Relaxed structures from a DFT study of Mo((CH3)3CN)(NH3) adsorbed on Mo/N-terminated β-Mo2N(001)

They can include metastable forms and reference structures, such as a clean host or a free molecule. Learned potentials proposed many of the starting structures, and made any amorphous part.

A slab (C4H12Mo73N38), relaxed in rev-vdW-DF2 with the first 72 atoms held:
127
Lattice="12.0037 0 0 -3.0009 9.0027 0 0 0 27.5" pbc="T T F"
Mo 1.511 1.5 6
Mo 7.512 1.5 6
Mo -1.49 4.501 6
Mo 4.511 4.501 6
Mo 1.51 7.502 6
Mo 7.512 7.502 6
N 0.01 0 6.094
N 6.012 0 6.094
N 3.011 3.001 6.094
N 9.013 3.001 6.094
N 0.01 6.002 6.094
N 6.012 6.002 6.094
Mo 4.511 1.5 6.189
Mo 10.513 1.5 6.189
Mo 1.511 4.501 6.189
Mo 7.512 4.501 6.189
Mo -1.49 7.502 6.189
Mo 4.511 7.502 6.189
Mo 3.011 0 7.997
Mo 9.013 0 7.997
Mo 0.01 3.001 7.997
Mo 6.012 3.001 7.997
Mo 3.011 6.002 7.997
Mo 9.013 6.002 7.997
N 1.511 1.5 8.091
N 7.512 1.5 8.091
N -1.49 4.501 8.091
N 4.511 4.501 8.091
N 1.51 7.502 8.091
N 7.512 7.502 8.091
Mo 0.01 0 8.185
Mo 6.012 0 8.185
Mo 3.011 3.001 8.185
Mo 9.013 3.001 8.185
Mo 0.01 6.002 8.185
Mo 6.012 6.002 8.185
Mo 4.511 1.5 9.993
Mo 10.513 1.5 9.993
Mo 1.511 4.501 9.993
Mo 7.512 4.501 9.993
Mo -1.49 7.502 9.993
Mo 4.511 7.502 9.993
N 3.011 0 10.088
N 9.013 0 10.088
N 0.01 3.001 10.088
N 6.012 3.001 10.088
N 3.011 6.002 10.088
N 9.013 6.002 10.088
Mo 1.511 1.5 10.182
Mo 7.512 1.5 10.182
Mo -1.49 4.501 10.182
Mo 4.511 4.501 10.182
Mo 1.51 7.502 10.182
Mo 7.512 7.502 10.182
Mo 0.01 0 11.99
Mo 6.012 0 11.99
Mo 3.011 3.001 11.99
Mo 9.013 3.001 11.99
Mo 0.01 6.002 11.99
Mo 6.012 6.002 11.99
N 4.511 1.5 12.084
N 10.513 1.5 12.084
N 1.511 4.501 12.084
N 7.512 4.501 12.084
N -1.49 7.502 12.084
N 4.511 7.502 12.084
Mo 3.011 0 12.178
Mo 9.013 0 12.178
Mo 0.01 3.001 12.178
Mo 6.012 3.001 12.178
Mo 3.011 6.002 12.178
Mo 9.013 6.002 12.178
N -0.005 0.022 14.045
N 9.01 3.006 14.046
N -0.006 6.019 14.04
Mo 1.538 1.498 14.128
N 3.021 2.992 14.066
Mo -1.495 4.535 14.105
Mo 4.514 4.477 14.145
N 6.015 5.999 14.057
N 3.02 8.986 14.059
Mo 7.525 1.493 14.161
Mo 1.505 4.513 14.219
Mo 1.491 7.484 14.172
Mo 4.554 7.539 14.247
Mo 7.5 7.517 14.157
Mo 4.512 1.481 14.255
Mo 10.464 1.465 14.25
Mo 7.509 4.502 14.263
Mo -1.497 7.523 14.254
Mo 3.013 0.017 15.996
Mo 6.005 2.984 15.993
Mo 8.989 2.994 16.043
Mo 3.007 5.938 16.035
Mo 9.009 6.007 15.976
Mo -2.981 8.981 16.038
Mo 5.997 8.987 15.989
Mo 6.02 0.022 16.059
Mo 0.02 3.019 16.065
Mo 2.942 3.119 16.11
Mo 0.117 5.935 16.137
Mo 6.028 6.017 16.057
N 10.456 4.537 16.222
N 1.535 1.469 16.253
N 7.523 1.494 16.341
N 4.581 4.494 16.28
N 7.508 7.522 16.338
N 1.527 7.556 16.317
Mo 1.427 4.685 17.927
N 0.216 3.238 18.06
H 9.677 2.286 18.436
H 11.484 0.642 18.522
H 2.052 7.235 18.582
H 9.859 3.93 19.146
N 2.117 6.41 19.205
H 1.064 1.017 19.277
C -0.363 2.672 19.279
C 10.117 2.868 19.271
C -0.022 1.176 19.355
H 3.094 6.353 19.511
H 1.526 6.586 20.028
H 9.665 2.494 20.204
H 11.615 0.734 20.296
H 1.336 3.294 20.509
C 0.237 3.401 20.497
H -0.031 4.472 20.47
H -0.152 2.987 21.44

A slab (C4H12Mo73N38), relaxed in rev-vdW-DF2 with the first 72 atoms held:
127
Lattice="12.0037 0 0 -3.0009 9.0027 0 0 0 27.5" pbc="T T F"
Mo 1.511 1.5 6
Mo 7.512 1.5 6
Mo -1.49 4.501 6
Mo 4.511 4.501 6
Mo 1.51 7.502 6
Mo 7.512 7.502 6
N 0.01 0 6.094
N 6.012 0 6.094
N 3.011 3.001 6.094
N 9.013 3.001 6.094
N 0.01 6.002 6.094
N 6.012 6.002 6.094
Mo 4.511 1.5 6.189
Mo 10.513 1.5 6.189
Mo 1.511 4.501 6.189
Mo 7.512 4.501 6.189
Mo -1.49 7.502 6.189
Mo 4.511 7.502 6.189
Mo 3.011 0 7.997
Mo 9.013 0 7.997
Mo 0.01 3.001 7.997
Mo 6.012 3.001 7.997
Mo 3.011 6.002 7.997
Mo 9.013 6.002 7.997
N 1.511 1.5 8.091
N 7.512 1.5 8.091
N -1.49 4.501 8.091
N 4.511 4.501 8.091
N 1.51 7.502 8.091
N 7.512 7.502 8.091
Mo 0.01 0 8.185
Mo 6.012 0 8.185
Mo 3.011 3.001 8.185
Mo 9.013 3.001 8.185
Mo 0.01 6.002 8.185
Mo 6.012 6.002 8.185
Mo 4.511 1.5 9.993
Mo 10.513 1.5 9.993
Mo 1.511 4.501 9.993
Mo 7.512 4.501 9.993
Mo -1.49 7.502 9.993
Mo 4.511 7.502 9.993
N 3.011 0 10.088
N 9.013 0 10.088
N 0.01 3.001 10.088
N 6.012 3.001 10.088
N 3.011 6.002 10.088
N 9.013 6.002 10.088
Mo 1.511 1.5 10.182
Mo 7.512 1.5 10.182
Mo -1.49 4.501 10.182
Mo 4.511 4.501 10.182
Mo 1.51 7.502 10.182
Mo 7.512 7.502 10.182
Mo 0.01 0 11.99
Mo 6.012 0 11.99
Mo 3.011 3.001 11.99
Mo 9.013 3.001 11.99
Mo 0.01 6.002 11.99
Mo 6.012 6.002 11.99
N 4.511 1.5 12.084
N 10.513 1.5 12.084
N 1.511 4.501 12.084
N 7.512 4.501 12.084
N -1.49 7.502 12.084
N 4.511 7.502 12.084
Mo 3.011 0 12.178
Mo 9.013 0 12.178
Mo 0.01 3.001 12.178
Mo 6.012 3.001 12.178
Mo 3.011 6.002 12.178
Mo 9.013 6.002 12.178
N 0.003 0.003 14.04
N 6.011 0.017 14.033
Mo 7.509 7.514 14.04
N 2.988 3.011 14.055
N 9.016 2.997 14.069
Mo 4.561 4.5 14.145
N 0.009 6.007 14.053
N 6.015 5.995 14.055
Mo 1.513 7.516 14.132
Mo 1.491 1.493 14.163
Mo 4.494 1.531 14.239
Mo 7.524 1.469 14.172
Mo 1.43 4.442 14.225
Mo -1.476 4.489 14.169
Mo 4.54 7.539 14.236
Mo 10.529 1.518 14.266
Mo 7.482 4.49 14.275
Mo -1.486 7.506 14.253
Mo 0.091 0.043 16.043
Mo 3.005 0.002 15.987
Mo 0.007 3.003 15.991
Mo 3.011 3.016 16.044
Mo 6.005 3.009 16.012
Mo 3.002 5.997 16.026
Mo 9.021 5.974 15.962
Mo 6.089 0.093 16.102
Mo 8.995 3.021 16.06
Mo -0.057 5.999 16.055
N 7.621 7.49 16.085
Mo 5.976 8.836 16.127
Mo 5.903 6.1 16.162
N 1.44 7.519 16.246
N 4.529 4.442 16.325
N 1.53 1.549 16.354
N 7.554 1.563 16.36
N -1.49 4.473 16.361
Mo 3.787 7.431 17.772
N 5.742 7.375 17.902
H 8.309 6.525 18.546
H 8.299 8.318 18.594
H 1.292 7.37 18.71
C 7.949 7.406 19.108
C 6.423 7.395 19.227
N 2.145 7.318 19.29
H 9.253 0.555 19.407
H 6.292 5.231 19.428
H 2.104 6.433 19.806
C 6.005 6.13 19.996
H 2.111 8.093 19.961
C 5.983 8.659 19.984
H 4.911 6.101 20.141
H 8.407 7.381 20.109
H 4.889 8.671 20.131
H 6.484 6.094 20.987
H 6.462 8.713 20.974

A slab (C4H12Mo73N38), relaxed in rev-vdW-DF2 with the first 72 atoms held:
127
Lattice="12.0037 0 0 -3.0009 9.0027 0 0 0 27.5" pbc="T T F"
Mo 1.511 1.5 6
Mo 7.512 1.5 6
Mo -1.49 4.501 6
Mo 4.511 4.501 6
Mo 1.51 7.502 6
Mo 7.512 7.502 6
N 0.01 0 6.094
N 6.012 0 6.094
N 3.011 3.001 6.094
N 9.013 3.001 6.094
N 0.01 6.002 6.094
N 6.012 6.002 6.094
Mo 4.511 1.5 6.189
Mo 10.513 1.5 6.189
Mo 1.511 4.501 6.189
Mo 7.512 4.501 6.189
Mo -1.49 7.502 6.189
Mo 4.511 7.502 6.189
Mo 3.011 0 7.997
Mo 9.013 0 7.997
Mo 0.01 3.001 7.997
Mo 6.012 3.001 7.997
Mo 3.011 6.002 7.997
Mo 9.013 6.002 7.997
N 1.511 1.5 8.091
N 7.512 1.5 8.091
N -1.49 4.501 8.091
N 4.511 4.501 8.091
N 1.51 7.502 8.091
N 7.512 7.502 8.091
Mo 0.01 0 8.185
Mo 6.012 0 8.185
Mo 3.011 3.001 8.185
Mo 9.013 3.001 8.185
Mo 0.01 6.002 8.185
Mo 6.012 6.002 8.185
Mo 4.511 1.5 9.993
Mo 10.513 1.5 9.993
Mo 1.511 4.501 9.993
Mo 7.512 4.501 9.993
Mo -1.49 7.502 9.993
Mo 4.511 7.502 9.993
N 3.011 0 10.088
N 9.013 0 10.088
N 0.01 3.001 10.088
N 6.012 3.001 10.088
N 3.011 6.002 10.088
N 9.013 6.002 10.088
Mo 1.511 1.5 10.182
Mo 7.512 1.5 10.182
Mo -1.49 4.501 10.182
Mo 4.511 4.501 10.182
Mo 1.51 7.502 10.182
Mo 7.512 7.502 10.182
Mo 0.01 0 11.99
Mo 6.012 0 11.99
Mo 3.011 3.001 11.99
Mo 9.013 3.001 11.99
Mo 0.01 6.002 11.99
Mo 6.012 6.002 11.99
N 4.511 1.5 12.084
N 10.513 1.5 12.084
N 1.511 4.501 12.084
N 7.512 4.501 12.084
N -1.49 7.502 12.084
N 4.511 7.502 12.084
Mo 3.011 0 12.178
Mo 9.013 0 12.178
Mo 0.01 3.001 12.178
Mo 6.012 3.001 12.178
Mo 3.011 6.002 12.178
Mo 9.013 6.002 12.178
N 2.993 3.015 14.038
N 9.011 2.999 14.049
N 6.025 5.986 14.044
N 0.009 0.01 14.064
Mo 7.521 1.471 14.127
Mo 4.482 4.499 14.109
N -0.007 6.019 14.052
Mo 1.522 7.514 14.137
N 3.022 8.994 14.064
Mo 1.52 1.528 14.177
Mo 4.501 1.506 14.219
Mo 10.499 4.509 14.159
Mo -1.537 7.47 14.249
Mo 7.524 7.492 14.159
Mo 10.515 1.499 14.265
Mo 1.504 4.524 14.253
Mo 7.558 4.538 14.251
Mo 4.512 7.488 14.254
Mo 3.062 0.013 16.041
Mo 0.004 3.007 15.998
Mo 9.037 2.997 16.047
Mo 0.005 5.982 16.048
Mo 3.011 6.002 15.979
Mo 6.013 6.031 16.037
Mo 9.027 6.014 15.987
Mo 6.009 9.001 15.987
Mo 5.89 0.06 16.104
Mo 3.089 2.906 16.136
Mo 6.005 2.981 16.069
Mo 8.992 8.985 16.067
N 7.557 1.46 16.249
N 4.492 4.551 16.229
N 1.444 1.505 16.316
N -1.503 4.51 16.339
N 1.498 7.449 16.279
N 7.516 7.488 16.342
Mo 4.319 1.587 17.923
N 5.785 2.776 18.065
H 8.396 3.49 18.51
H 6.757 5.302 18.458
H 1.759 1.013 18.568
N 2.57 0.979 19.211
H 8.019 1.893 19.238
H 5.127 5.123 19.196
C 7.867 2.977 19.339
C 6.373 3.331 19.285
C 6.189 4.856 19.299
H 2.613 0.023 19.578
H 2.382 1.622 19.991
H 6.583 5.293 20.231
H 8.321 3.323 20.281
H 5.755 1.621 20.501
C 5.657 2.72 20.505
H 4.587 2.995 20.496
H 6.086 3.094 21.447

A slab (C4H12Mo73N38), relaxed in rev-vdW-DF2 with the first 72 atoms held:
127
Lattice="12.0037 0 0 -3.0009 9.0027 0 0 0 27.5" pbc="T T F"
Mo 1.511 1.5 6
Mo 7.512 1.5 6
Mo -1.49 4.501 6
Mo 4.511 4.501 6
Mo 1.51 7.502 6
Mo 7.512 7.502 6
N 0.01 0 6.094
N 6.012 0 6.094
N 3.011 3.001 6.094
N 9.013 3.001 6.094
N 0.01 6.002 6.094
N 6.012 6.002 6.094
Mo 4.511 1.5 6.189
Mo 10.513 1.5 6.189
Mo 1.511 4.501 6.189
Mo 7.512 4.501 6.189
Mo -1.49 7.502 6.189
Mo 4.511 7.502 6.189
Mo 3.011 0 7.997
Mo 9.013 0 7.997
Mo 0.01 3.001 7.997
Mo 6.012 3.001 7.997
Mo 3.011 6.002 7.997
Mo 9.013 6.002 7.997
N 1.511 1.5 8.091
N 7.512 1.5 8.091
N -1.49 4.501 8.091
N 4.511 4.501 8.091
N 1.51 7.502 8.091
N 7.512 7.502 8.091
Mo 0.01 0 8.185
Mo 6.012 0 8.185
Mo 3.011 3.001 8.185
Mo 9.013 3.001 8.185
Mo 0.01 6.002 8.185
Mo 6.012 6.002 8.185
Mo 4.511 1.5 9.993
Mo 10.513 1.5 9.993
Mo 1.511 4.501 9.993
Mo 7.512 4.501 9.993
Mo -1.49 7.502 9.993
Mo 4.511 7.502 9.993
N 3.011 0 10.088
N 9.013 0 10.088
N 0.01 3.001 10.088
N 6.012 3.001 10.088
N 3.011 6.002 10.088
N 9.013 6.002 10.088
Mo 1.511 1.5 10.182
Mo 7.512 1.5 10.182
Mo -1.49 4.501 10.182
Mo 4.511 4.501 10.182
Mo 1.51 7.502 10.182
Mo 7.512 7.502 10.182
Mo 0.01 0 11.99
Mo 6.012 0 11.99
Mo 3.011 3.001 11.99
Mo 9.013 3.001 11.99
Mo 0.01 6.002 11.99
Mo 6.012 6.002 11.99
N 4.511 1.5 12.084
N 10.513 1.5 12.084
N 1.511 4.501 12.084
N 7.512 4.501 12.084
N -1.49 7.502 12.084
N 4.511 7.502 12.084
Mo 3.011 0 12.178
Mo 9.013 0 12.178
Mo 0.01 3.001 12.178
Mo 6.012 3.001 12.178
Mo 3.011 6.002 12.178
Mo 9.013 6.002 12.178
Mo -1.493 4.513 14.04
N 0.003 6.005 14.04
N 6.01 6.019 14.033
N 5.989 0.01 14.055
Mo 7.562 1.499 14.145
N 3.01 3.006 14.053
N 9.016 2.994 14.055
Mo 4.514 4.515 14.132
N -2.988 8.999 14.069
Mo 4.431 1.441 14.225
Mo 1.525 1.488 14.169
Mo 7.541 4.538 14.236
Mo 1.492 7.495 14.163
Mo 4.494 7.533 14.239
Mo 7.524 7.471 14.172
Mo 10.482 1.489 14.275
Mo 1.515 4.505 14.253
Mo -1.474 7.52 14.266
Mo 3.008 0.003 15.991
Mo 6.012 0.016 16.044
Mo 9.006 0.009 16.012
Mo 0.018 2.974 15.962
Mo 6.003 2.996 16.026
Mo 0.091 6.045 16.043
Mo 3.006 6.004 15.987
Mo -0.008 0.02 16.06
Mo 2.944 2.998 16.055
N -1.381 4.489 16.085
Mo 8.977 5.835 16.126
Mo 6.088 6.096 16.102
Mo 8.904 3.1 16.162
N 4.441 4.519 16.246
N 7.53 1.442 16.325
N 1.511 1.472 16.361
N 1.53 7.551 16.354
N 7.554 7.565 16.359
Mo 6.788 4.431 17.772
N 8.744 4.379 17.902
H -0.698 3.52 18.548
H -0.698 5.314 18.589
H 4.294 4.37 18.71
C -1.053 4.405 19.107
C 9.425 4.404 19.226
N 5.146 4.319 19.29
H 9.282 2.242 19.442
H 9.267 6.568 19.392
H 5.106 3.435 19.808
C 9 3.146 20.004
H 5.112 5.096 19.959
C 8.992 5.675 19.974
H 7.906 3.125 20.15
H -0.595 4.383 20.108
H 7.898 5.696 20.12
H 9.479 3.115 20.995
H 9.471 5.732 20.964

A slab (C4H12Mo73N38), relaxed in rev-vdW-DF2 with the first 72 atoms held:
127
Lattice="12.0037 0 0 -3.0009 9.0027 0 0 0 27.5" pbc="T T F"
Mo 1.511 1.5 6
Mo 7.512 1.5 6
Mo -1.49 4.501 6
Mo 4.511 4.501 6
Mo 1.51 7.502 6
Mo 7.512 7.502 6
N 0.01 0 6.094
N 6.012 0 6.094
N 3.011 3.001 6.094
N 9.013 3.001 6.094
N 0.01 6.002 6.094
N 6.012 6.002 6.094
Mo 4.511 1.5 6.189
Mo 10.513 1.5 6.189
Mo 1.511 4.501 6.189
Mo 7.512 4.501 6.189
Mo -1.49 7.502 6.189
Mo 4.511 7.502 6.189
Mo 3.011 0 7.997
Mo 9.013 0 7.997
Mo 0.01 3.001 7.997
Mo 6.012 3.001 7.997
Mo 3.011 6.002 7.997
Mo 9.013 6.002 7.997
N 1.511 1.5 8.091
N 7.512 1.5 8.091
N -1.49 4.501 8.091
N 4.511 4.501 8.091
N 1.51 7.502 8.091
N 7.512 7.502 8.091
Mo 0.01 0 8.185
Mo 6.012 0 8.185
Mo 3.011 3.001 8.185
Mo 9.013 3.001 8.185
Mo 0.01 6.002 8.185
Mo 6.012 6.002 8.185
Mo 4.511 1.5 9.993
Mo 10.513 1.5 9.993
Mo 1.511 4.501 9.993
Mo 7.512 4.501 9.993
Mo -1.49 7.502 9.993
Mo 4.511 7.502 9.993
N 3.011 0 10.088
N 9.013 0 10.088
N 0.01 3.001 10.088
N 6.012 3.001 10.088
N 3.011 6.002 10.088
N 9.013 6.002 10.088
Mo 1.511 1.5 10.182
Mo 7.512 1.5 10.182
Mo -1.49 4.501 10.182
Mo 4.511 4.501 10.182
Mo 1.51 7.502 10.182
Mo 7.512 7.502 10.182
Mo 0.01 0 11.99
Mo 6.012 0 11.99
Mo 3.011 3.001 11.99
Mo 9.013 3.001 11.99
Mo 0.01 6.002 11.99
Mo 6.012 6.002 11.99
N 4.511 1.5 12.084
N 10.513 1.5 12.084
N 1.511 4.501 12.084
N 7.512 4.501 12.084
N -1.49 7.502 12.084
N 4.511 7.502 12.084
Mo 3.011 0 12.178
Mo 9.013 0 12.178
Mo 0.01 3.001 12.178
Mo 6.012 3.001 12.178
Mo 3.011 6.002 12.178
Mo 9.013 6.002 12.178
N 0.009 0.016 14.033
N 6.005 0.003 14.04
Mo 1.508 7.514 14.041
N 3.014 2.996 14.069
N 8.99 3.011 14.054
Mo -1.441 4.499 14.144
N 0.013 5.995 14.054
N 6.011 6.007 14.053
Mo 7.515 7.516 14.132
Mo 1.523 1.468 14.173
Mo 7.493 1.493 14.163
Mo 10.496 1.53 14.239
Mo 7.432 4.442 14.225
Mo 4.526 4.489 14.169
Mo -1.462 7.539 14.236
Mo 4.527 1.518 14.266
Mo 1.48 4.489 14.275
Mo 4.516 7.506 14.253
Mo 6.093 0.043 16.043
Mo 9.007 0.002 15.987
Mo 0.003 3.009 16.012
Mo 6.008 3.003 15.991
Mo 9.012 3.016 16.044
Mo 3.019 5.974 15.962
Mo 9.004 5.997 16.026
Mo 0.087 0.092 16.102
Mo 2.993 3.021 16.06
Mo 5.945 5.999 16.055
N 1.62 7.49 16.085
Mo -0.026 8.835 16.128
Mo -0.098 6.1 16.161
N 7.442 7.519 16.246
N -1.472 4.442 16.324
N 7.531 1.548 16.354
N 1.552 1.562 16.36
N 4.512 4.473 16.361
Mo -2.214 7.429 17.773
N -0.258 7.371 17.903
H 2.311 6.521 18.541
H 2.296 8.314 18.596
H 7.295 7.37 18.709
C 1.95 7.398 19.107
C 0.424 7.383 19.227
N 8.147 7.312 19.29
H 3.248 0.541 19.424
H 0.3 5.217 19.412
H 8.105 6.423 19.798
C 0.01 6.111 19.987
H 8.115 8.082 19.966
C -0.019 8.639 19.994
H -1.084 6.077 20.131
H 2.409 7.371 20.107
H -1.113 8.648 20.143
H 0.489 6.069 20.977
H 0.462 8.687 20.984
